Relaxed structures from a DFT study of Si on Ti's site at the I2 stacking fault on (0001) in Ti (P63/mmc)

They can include metastable forms and reference structures, such as a clean host or a free molecule. Learned potentials proposed many of the starting structures, and made any amorphous part.

A guest at one site (SiTi119), relaxed in r2SCAN:
120
Lattice="8.8077 -5.0851 0 0 10.1703 0 -1.468 -0.8475 23.2781" pbc="T T T"
Ti 5.889 -3.401 2.281
Ti 1.481 -0.856 2.299
Ti 7.319 -0.86 2.288
Ti 4.403 -0.825 2.29
Ti -0.001 1.71 2.299
Ti 2.917 1.684 2.281
Ti 5.891 1.683 2.288
Ti 1.487 4.226 2.29
Ti 7.325 4.229 2.3
Ti 4.403 4.26 2.288
Ti -0.001 6.801 2.281
Ti 2.915 6.769 2.288
Ti 4.397 -2.539 4.575
Ti 7.344 -2.545 4.618
Ti -0.001 0 4.609
Ti 2.931 -0.003 4.619
Ti 5.871 0 4.628
Ti 1.463 2.54 4.619
Ti 4.41 2.546 4.574
Ti 7.338 2.547 4.619
Ti -0.001 5.077 4.575
Ti 2.935 5.085 4.628
Ti 5.875 5.082 4.619
Ti 1.468 7.633 4.618
Ti 5.812 -3.357 6.901
Ti 4.379 -0.86 6.935
Ti 7.361 -0.864 6.934
Ti 2.995 1.729 6.902
Ti 5.873 1.722 6.935
Ti 1.444 4.222 6.935
Ti 4.428 4.225 6.935
Ti -0.001 6.712 6.901
Ti 2.933 6.807 6.934
Ti 1.402 -0.811 6.98
Ti -0.001 1.62 6.98
Ti 7.402 4.274 6.98
Ti 7.372 -2.61 9.251
Ti 4.406 -2.544 9.277
Si 0 0 9.282
Ti 2.858 0.004 9.25
Ti 5.871 0 9.254
Ti 1.433 2.473 9.25
Ti 4.4 2.541 9.277
Ti 7.382 2.607 9.251
Ti 0 5.088 9.277
Ti 2.935 5.085 9.254
Ti 5.949 5.09 9.251
Ti 1.426 7.689 9.251
Ti 7.375 -4.257 11.551
Ti 2.99 -1.725 11.649
Ti 5.909 -1.698 11.598
Ti 1.437 0.829 11.552
Ti 4.383 0.821 11.597
Ti 7.328 0.88 11.598
Ti 2.902 3.385 11.597
Ti 5.821 3.361 11.649
Ti 0.001 3.452 11.649
Ti 4.426 5.906 11.598
Ti 1.484 5.966 11.598
Ti 0 8.515 11.551
Ti 5.894 -3.402 13.915
Ti 4.417 -0.854 13.95
Ti 1.463 -0.843 13.922
Ti 0.001 1.689 13.922
Ti 2.917 1.684 13.918
Ti 5.861 1.688 13.95
Ti 4.392 4.231 13.95
Ti 7.347 4.242 13.925
Ti 1.469 4.252 13.95
Ti 0.001 6.805 13.915
Ti 7.342 -0.833 13.953
Ti 2.949 6.775 13.953
Ti 7.342 -4.234 16.26
Ti 2.932 -1.686 16.284
Ti 5.868 -1.701 16.273
Ti 1.463 0.845 16.259
Ti 4.406 0.848 16.273
Ti 7.344 0.854 16.272
Ti 0.005 3.382 16.284
Ti 2.937 3.391 16.273
Ti 5.874 3.391 16.284
Ti 1.461 5.932 16.273
Ti 4.412 5.933 16.272
Ti 0.005 8.476 16.26
Ti 5.874 -3.391 18.589
Ti 1.467 -0.846 18.596
Ti 4.404 -0.848 18.596
Ti 7.34 -0.848 18.585
Ti 0.001 1.694 18.596
Ti 2.934 1.694 18.58
Ti 5.871 1.696 18.595
Ti 1.468 4.238 18.596
Ti 4.404 4.237 18.595
Ti 7.34 4.238 18.587
Ti 0.001 6.782 18.589
Ti 2.936 6.781 18.585
Ti 7.339 -4.248 20.917
Ti 2.936 -1.705 20.922
Ti 5.88 -1.691 20.919
Ti 7.34 0.837 20.916
Ti 1.477 0.853 20.915
Ti 4.395 0.852 20.919
Ti -0.009 3.395 20.922
Ti 2.936 3.38 20.919
Ti 5.88 3.395 20.923
Ti 1.476 5.938 20.919
Ti 4.395 5.938 20.916
Ti -0.009 8.48 20.917
Ti 5.873 -3.391 23.231
Ti 1.467 -0.849 23.233
Ti 4.404 -0.848 23.235
Ti -0.001 1.694 23.233
Ti 2.935 1.694 23.25
Ti 5.871 1.696 23.233
Ti 1.467 4.238 23.235
Ti 4.404 4.237 23.233
Ti -0.001 6.782 23.231
Ti 7.339 -0.846 23.252
Ti 7.34 4.238 23.254
Ti 2.937 6.779 23.252

A guest at one site (SiTi119), relaxed in r2SCAN:
120
Lattice="8.8077 -5.0851 0 0 10.1703 0 -1.468 -0.8475 23.2781" pbc="T T T"
Ti 5.873 -3.39 2.309
Ti 7.346 -0.851 2.271
Ti 1.479 -0.839 2.302
Ti 4.392 -0.839 2.301
Ti 0.013 1.701 2.302
Ti 2.935 1.695 2.295
Ti 5.86 1.7 2.301
Ti 1.47 4.223 2.301
Ti 4.402 4.225 2.301
Ti 7.332 4.233 2.27
Ti 0 6.781 2.309
Ti 2.936 6.787 2.271
Ti 4.392 -2.515 4.601
Ti 7.37 -2.547 4.602
Ti -0.059 -0.034 4.582
Ti 5.928 -0.034 4.583
Ti 7.309 2.538 4.602
Ti 0.018 5.061 4.601
Ti 5.852 5.061 4.602
Ti 2.935 5.151 4.583
Ti 1.479 7.656 4.602
Ti 2.935 0.073 4.654
Ti 1.53 2.506 4.654
Ti 4.341 2.506 4.654
Ti 5.871 -3.39 6.915
Ti 7.372 -0.866 6.934
Ti 1.452 -0.787 6.916
Ti 4.418 -0.789 6.915
Ti 0.045 1.651 6.916
Si 2.935 1.694 6.942
Ti 5.824 1.651 6.915
Ti 1.526 4.22 6.915
Ti 4.342 4.219 6.915
Ti 7.306 4.218 6.933
Ti 0 6.779 6.915
Ti 2.936 6.818 6.934
Ti 2.935 0.044 9.2
Ti 1.505 2.52 9.2
Ti 4.365 2.52 9.2
Ti 7.361 -2.575 9.257
Ti 4.421 -2.508 9.258
Ti -0.061 -0.035 9.285
Ti 5.931 -0.035 9.286
Ti 7.316 2.51 9.256
Ti 0.039 5.082 9.258
Ti 5.831 5.081 9.256
Ti 2.935 5.154 9.286
Ti 1.451 7.662 9.257
Ti 7.325 -4.245 11.62
Ti 2.937 -1.672 11.571
Ti 5.887 -1.703 11.623
Ti 1.47 0.848 11.572
Ti 4.402 0.849 11.57
Ti 7.355 0.84 11.622
Ti 0.02 3.379 11.571
Ti 2.936 3.388 11.57
Ti 5.854 3.38 11.572
Ti 1.469 5.95 11.623
Ti 4.405 5.949 11.622
Ti -0.013 8.466 11.62
Ti 7.355 -0.853 13.947
Ti 1.47 -0.845 13.934
Ti 4.401 -0.841 13.934
Ti 0.003 1.695 13.934
Ti 2.939 1.697 13.92
Ti 5.868 1.692 13.934
Ti 1.473 4.232 13.934
Ti 4.399 4.235 13.934
Ti 7.331 4.232 13.946
Ti 2.939 6.796 13.947
Ti 5.873 -3.393 13.962
Ti -0.002 6.782 13.962
Ti 7.344 -4.237 16.282
Ti 2.936 -1.693 16.274
Ti 5.871 -1.692 16.277
Ti 1.47 0.849 16.269
Ti 4.403 0.849 16.273
Ti 7.337 0.848 16.282
Ti 0.002 3.389 16.274
Ti 2.937 3.388 16.273
Ti 5.871 3.39 16.269
Ti 1.47 5.93 16.277
Ti 4.403 5.93 16.282
Ti 0.003 8.479 16.282
Ti 5.872 -3.384 18.598
Ti 7.336 -0.851 18.596
Ti 1.468 -0.84 18.595
Ti 4.409 -0.849 18.592
Ti 0.007 1.692 18.595
Ti 2.931 1.692 18.594
Ti 5.871 1.701 18.594
Ti 1.469 4.242 18.592
Ti 4.408 4.234 18.594
Ti 7.334 4.234 18.594
Ti 0.005 6.777 18.598
Ti 2.931 6.779 18.596
Ti 7.341 -4.237 20.919
Ti 2.935 -1.695 20.917
Ti 5.871 -1.694 20.931
Ti 1.469 0.848 20.929
Ti 4.404 0.849 20.918
Ti 7.34 0.848 20.92
Ti -0.001 3.39 20.917
Ti 2.937 3.389 20.918
Ti 5.873 3.391 20.93
Ti 1.468 5.931 20.931
Ti 4.404 5.932 20.92
Ti 0.001 8.476 20.919
Ti 2.949 -3.382 23.243
Ti 5.872 -3.405 23.244
Ti 1.468 -0.858 23.25
Ti -1.455 -0.84 23.24
Ti 4.39 -0.84 23.24
Ti -0.009 1.7 23.25
Ti 5.872 1.68 23.243
Ti -1.455 4.245 23.243
Ti 1.468 4.222 23.24
Ti 4.391 4.245 23.243
Ti -0.013 6.788 23.244
Ti 2.946 1.701 23.251

A guest at one site (SiTi119), relaxed in r2SCAN:
120
Lattice="8.8077 -5.0851 0 0 10.1703 0 -1.468 -0.8475 23.2781" pbc="T T T"
Ti 5.819 -3.36 2.265
Ti 7.348 -0.885 2.295
Ti 1.405 -0.812 2.33
Ti 4.368 -0.836 2.296
Ti 0 1.623 2.33
Ti 2.989 1.726 2.265
Ti 5.9 1.721 2.296
Ti 1.46 4.201 2.296
Ti 4.44 4.249 2.296
Ti 7.402 4.274 2.329
Ti 0 6.719 2.265
Ti 2.908 6.806 2.295
Ti 7.341 -2.617 4.595
Ti 4.382 -2.532 4.592
Si 0 0 4.603
Ti 2.869 0.035 4.595
Ti 5.872 -0.001 4.592
Ti 1.464 2.467 4.595
Ti 4.423 2.553 4.592
Ti 7.403 2.584 4.595
Ti -0.001 5.061 4.592
Ti 2.935 5.086 4.592
Ti 5.939 5.12 4.595
Ti 1.405 7.666 4.595
Ti 5.813 -3.358 6.939
Ti 7.349 -0.884 6.911
Ti 1.403 -0.812 6.874
Ti 4.367 -0.84 6.91
Ti -0.001 1.621 6.874
Ti 2.993 1.728 6.939
Ti 5.895 1.721 6.91
Ti 1.456 4.202 6.91
Ti 4.438 4.245 6.91
Ti 7.402 4.274 6.874
Ti -0.001 6.713 6.939
Ti 2.909 6.807 6.911
Ti 7.347 -2.548 9.246
Ti 2.927 -0.006 9.246
Ti 5.87 -0.001 9.222
Ti 1.458 2.538 9.246
Ti 7.338 2.551 9.246
Ti 2.934 5.084 9.222
Ti 5.878 5.08 9.246
Ti 1.467 7.637 9.246
Ti 4.4 -2.542 9.266
Ti 0 0 9.254
Ti 4.405 2.543 9.266
Ti -0.001 5.082 9.266
Ti 7.338 -4.236 11.603
Ti 2.93 -1.689 11.609
Ti 5.873 -1.691 11.597
Ti 1.47 0.849 11.602
Ti 4.409 0.845 11.598
Ti 7.336 0.847 11.597
Ti 0.002 3.382 11.609
Ti 2.936 3.396 11.598
Ti 5.879 3.394 11.61
Ti 1.472 5.931 11.597
Ti 4.402 5.93 11.597
Ti 0.001 8.473 11.603
Ti 5.871 -3.389 13.943
Ti 1.468 -0.846 13.947
Ti 4.406 -0.847 13.946
Ti 7.339 -0.846 13.942
Ti 0.001 1.695 13.947
Ti 2.938 1.696 13.94
Ti 5.873 1.694 13.945
Ti 1.47 4.239 13.946
Ti 4.403 4.239 13.945
Ti 7.342 4.239 13.945
Ti 0.001 6.779 13.943
Ti 2.936 6.779 13.942
Ti 7.34 -4.242 16.283
Ti 2.938 -1.7 16.282
Ti 5.878 -1.692 16.28
Ti 4.399 0.85 16.28
Ti 7.34 0.844 16.278
Ti 1.474 0.851 16.281
Ti -0.004 3.394 16.282
Ti 2.936 3.385 16.28
Ti 5.876 3.393 16.284
Ti 1.473 5.936 16.28
Ti 4.401 5.935 16.278
Ti -0.004 8.478 16.283
Ti 5.872 -3.389 18.594
Ti 1.469 -0.847 18.595
Ti 4.405 -0.847 18.597
Ti 7.34 -0.847 18.606
Ti 0.001 1.696 18.595
Ti 2.936 1.695 18.606
Ti 5.871 1.695 18.595
Ti 1.469 4.238 18.597
Ti 4.403 4.237 18.595
Ti 7.34 4.238 18.606
Ti 0.001 6.78 18.594
Ti 2.937 6.78 18.606
Ti 7.34 -4.226 20.932
Ti 2.938 -1.681 20.929
Ti 5.86 -1.7 20.929
Ti 1.456 0.841 20.924
Ti 4.415 0.84 20.928
Ti 7.34 0.861 20.922
Ti 0.013 3.385 20.929
Ti 2.935 3.404 20.928
Ti 5.862 3.385 20.933
Ti 1.457 5.925 20.929
Ti 4.416 5.926 20.922
Ti 0.01 8.47 20.932
Ti 7.34 -0.857 23.23
Ti 2.945 1.7 23.231
Ti 7.341 4.238 23.248
Ti 2.928 6.785 23.23
Ti 5.881 -3.398 23.253
Ti 1.457 -0.852 23.255
Ti 4.404 -0.847 23.269
Ti -0.01 1.688 23.255
Ti 5.873 1.706 23.254
Ti 1.468 4.237 23.269
Ti 4.414 4.233 23.254
Ti -0.002 6.792 23.253

A guest at one site (SiTi119), relaxed in r2SCAN:
120
Lattice="8.8077 -5.0851 0 0 10.1703 0 -1.468 -0.8475 23.2781" pbc="T T T"
Ti 2.936 0.074 0.006
Ti 1.532 2.506 0.006
Ti 4.34 2.506 0.005
Ti 5.87 -3.39 2.28
Ti 7.359 -0.858 2.28
Ti 1.473 -0.772 2.279
Ti 4.399 -0.773 2.279
Ti 0.068 1.661 2.279
Si 2.935 1.694 2.276
Ti 5.801 1.661 2.279
Ti 1.53 4.196 2.279
Ti 4.339 4.193 2.279
Ti 7.322 4.227 2.279
Ti 0 6.779 2.28
Ti 2.936 6.802 2.28
Ti 2.935 0.071 4.542
Ti 1.529 2.507 4.542
Ti 4.341 2.506 4.543
Ti 7.374 -2.556 4.578
Ti 4.396 -2.505 4.579
Ti -0.052 -0.03 4.609
Ti 5.922 -0.03 4.609
Ti 7.302 2.529 4.577
Ti 0.029 5.059 4.579
Ti 2.935 5.143 4.609
Ti 5.841 5.059 4.577
Ti 1.473 7.664 4.578
Ti 5.871 -3.391 6.893
Ti 7.345 -0.853 6.922
Ti 1.478 -0.841 6.91
Ti 4.393 -0.84 6.911
Ti 0.011 1.7 6.91
Ti 2.934 1.694 6.909
Ti 5.86 1.7 6.91
Ti 1.469 4.225 6.911
Ti 4.402 4.225 6.91
Ti 7.332 4.233 6.922
Ti -0.002 6.78 6.893
Ti 2.934 6.788 6.922
Ti 2.937 -0.005 9.249
Ti 1.464 2.546 9.249
Ti 4.404 2.543 9.249
Ti 4.406 -2.546 9.253
Ti 7.335 -2.546 9.252
Ti 0.002 0.001 9.261
Ti 5.868 0.003 9.261
Ti 7.344 2.539 9.253
Ti -0.002 5.089 9.253
Ti 2.937 5.08 9.261
Ti 5.871 5.091 9.253
Ti 1.462 7.626 9.252
Ti 7.34 -4.237 11.608
Ti 2.936 -1.695 11.607
Ti 5.873 -1.695 11.603
Ti 1.468 0.848 11.607
Ti 4.406 0.848 11.611
Ti 7.341 0.849 11.609
Ti 0 3.39 11.607
Ti 2.937 3.392 11.611
Ti 5.873 3.391 11.603
Ti 1.468 5.934 11.603
Ti 4.406 5.933 11.609
Ti 0.001 8.475 11.608
Ti 4.41 -0.851 13.947
Ti 7.334 -0.85 13.949
Ti 5.873 1.703 13.95
Ti 1.468 4.245 13.947
Ti 4.412 4.235 13.95
Ti 7.335 4.235 13.947
Ti 2.931 6.777 13.949
Ti 5.873 -3.382 13.951
Ti 1.469 -0.841 13.95
Ti 0.007 1.693 13.95
Ti 2.931 1.692 13.951
Ti 0.007 6.777 13.951
Ti 7.34 -4.237 16.281
Ti 2.936 -1.696 16.28
Ti 5.873 -1.694 16.294
Ti 1.469 0.848 16.294
Ti 4.405 0.849 16.281
Ti 7.341 0.848 16.283
Ti 0 3.391 16.28
Ti 2.938 3.39 16.281
Ti 5.874 3.391 16.294
Ti 1.469 5.933 16.294
Ti 4.404 5.933 16.283
Ti 0.001 8.475 16.281
Ti 5.871 -3.405 18.605
Ti 1.468 -0.861 18.608
Ti 4.391 -0.84 18.599
Ti 7.352 -0.839 18.606
Ti -0.011 1.702 18.608
Ti 2.948 1.702 18.61
Ti 5.874 1.681 18.605
Ti 1.468 4.223 18.599
Ti 4.392 4.247 18.605
Ti 7.354 4.246 18.6
Ti -0.013 6.786 18.605
Ti 2.95 6.786 18.606
Ti 7.351 -4.232 20.938
Ti 2.927 -1.687 20.937
Ti 5.88 -1.7 20.913
Ti 1.467 0.847 20.927
Ti 4.394 0.852 20.938
Ti 0.002 3.378 20.937
Ti 2.935 3.379 20.938
Ti 5.863 3.385 20.913
Ti 1.468 5.942 20.913
Ti 0.01 8.483 20.938
Ti 7.34 0.848 20.955
Ti 4.405 5.932 20.955
Ti 2.926 -3.353 23.249
Ti 4.458 -0.879 23.22
Ti -1.441 4.211 23.249
Ti 7.285 4.206 23.218
Ti 1.468 4.3 23.22
Ti 5.908 -3.4 23.251
Ti 5.835 1.685 23.251
Ti 4.377 4.211 23.251
Ti 0.01 6.817 23.251

A guest at one site (SiTi119), relaxed in r2SCAN:
120
Lattice="8.8077 -5.0851 0 0 10.1703 0 -1.468 -0.8475 23.2781" pbc="T T T"
Ti 1.406 -0.812 2.231
Ti 0 1.623 2.231
Ti 7.401 4.273 2.232
Ti 5.819 -3.359 2.295
Ti 7.349 -0.884 2.264
Ti 4.367 -0.838 2.263
Ti 2.989 1.726 2.296
Ti 5.899 1.721 2.263
Ti 1.458 4.201 2.263
Ti 4.44 4.248 2.263
Ti 0 6.719 2.295
Ti 2.909 6.806 2.264
Ti 7.348 -2.55 4.574
Ti 4.394 -2.537 4.598
Ti 0 0 4.582
Ti 2.925 -0.005 4.573
Ti 5.87 0 4.557
Ti 1.458 2.535 4.573
Ti 4.413 2.548 4.598
Ti 7.341 2.552 4.573
Ti 0 5.074 4.598
Ti 2.935 5.084 4.557
Ti 5.88 5.081 4.573
Ti 1.466 7.639 4.574
Ti 5.883 -3.397 6.922
Ti 1.478 -0.854 6.911
Ti 7.326 -0.853 6.916
Ti 4.405 -0.834 6.916
Ti -0.001 1.707 6.911
Ti 2.923 1.688 6.92
Ti 5.882 1.686 6.916
Ti 1.48 4.232 6.916
Ti 7.328 4.231 6.91
Ti 4.401 4.251 6.916
Ti -0.001 6.794 6.922
Ti 2.924 6.771 6.916
Ti 4.405 -2.544 9.253
Ti 7.339 -2.542 9.262
Ti -0.001 -0.001 9.252
Ti 2.937 0 9.261
Ti 5.871 -0.001 9.26
Ti 1.468 2.543 9.261
Ti 4.4 2.54 9.253
Ti 7.338 2.541 9.261
Ti -0.001 5.087 9.253
Ti 2.935 5.085 9.26
Ti 5.87 5.084 9.261
Ti 1.469 7.627 9.262
Ti 7.342 -4.24 11.612
Ti 2.939 -1.698 11.612
Ti 5.872 -1.694 11.612
Ti 1.468 0.847 11.608
Ti 7.342 0.846 11.61
Ti 4.403 0.85 11.612
Ti -0.001 3.394 11.612
Ti 2.938 3.388 11.612
Ti 5.872 3.39 11.614
Ti 1.469 5.933 11.612
Ti 4.404 5.936 11.61
Ti -0.001 8.479 11.612
Ti 5.872 -3.389 13.951
Ti 1.469 -0.847 13.951
Ti 4.405 -0.847 13.954
Ti 7.34 -0.847 13.958
Ti 0.001 1.696 13.951
Ti 2.936 1.695 13.958
Ti 5.872 1.694 13.952
Ti 1.469 4.238 13.954
Ti 4.403 4.238 13.952
Ti 7.34 4.238 13.955
Ti 0.001 6.78 13.951
Ti 2.937 6.78 13.958
Ti 7.34 -4.228 16.295
Ti 2.938 -1.683 16.292
Ti 5.862 -1.699 16.292
Ti 1.459 0.842 16.286
Ti 4.414 0.841 16.292
Ti 7.34 0.859 16.285
Ti 0.011 3.386 16.292
Ti 2.935 3.402 16.292
Ti 5.864 3.386 16.296
Ti 1.46 5.926 16.292
Ti 4.414 5.927 16.285
Ti 0.009 8.471 16.295
Ti 5.882 -3.398 18.614
Ti 1.457 -0.852 18.614
Ti 7.34 -0.857 18.591
Ti 4.404 -0.848 18.631
Ti -0.01 1.688 18.614
Ti 2.945 1.7 18.591
Ti 5.874 1.706 18.614
Ti 1.468 4.237 18.631
Ti 4.415 4.233 18.614
Ti 7.341 4.238 18.606
Ti -0.002 6.793 18.614
Ti 2.928 6.785 18.591
Ti 2.899 -1.684 20.935
Ti 5.881 -1.732 20.934
Ti 7.34 0.787 20.903
Ti 1.522 0.878 20.903
Ti 4.433 0.874 20.935
Ti -0.009 3.353 20.935
Ti 2.973 3.402 20.935
Ti 1.44 5.959 20.934
Ti 4.352 5.963 20.903
Ti 7.34 -4.311 20.968
Ti 5.935 3.427 20.967
Ti -0.064 8.512 20.968
Ti 5.877 -3.465 23.235
Ti 7.339 -0.868 23.234
Ti 1.398 -0.814 23.235
Ti 4.404 -0.848 23.234
Ti -0.005 1.618 23.235
Ti 2.953 1.705 23.234
Ti 5.937 1.74 23.235
Ti 1.467 4.238 23.234
Si 7.34 4.238 23.238
Ti 4.475 4.272 23.235
Ti -0.062 6.823 23.235
Ti 2.918 6.789 23.234
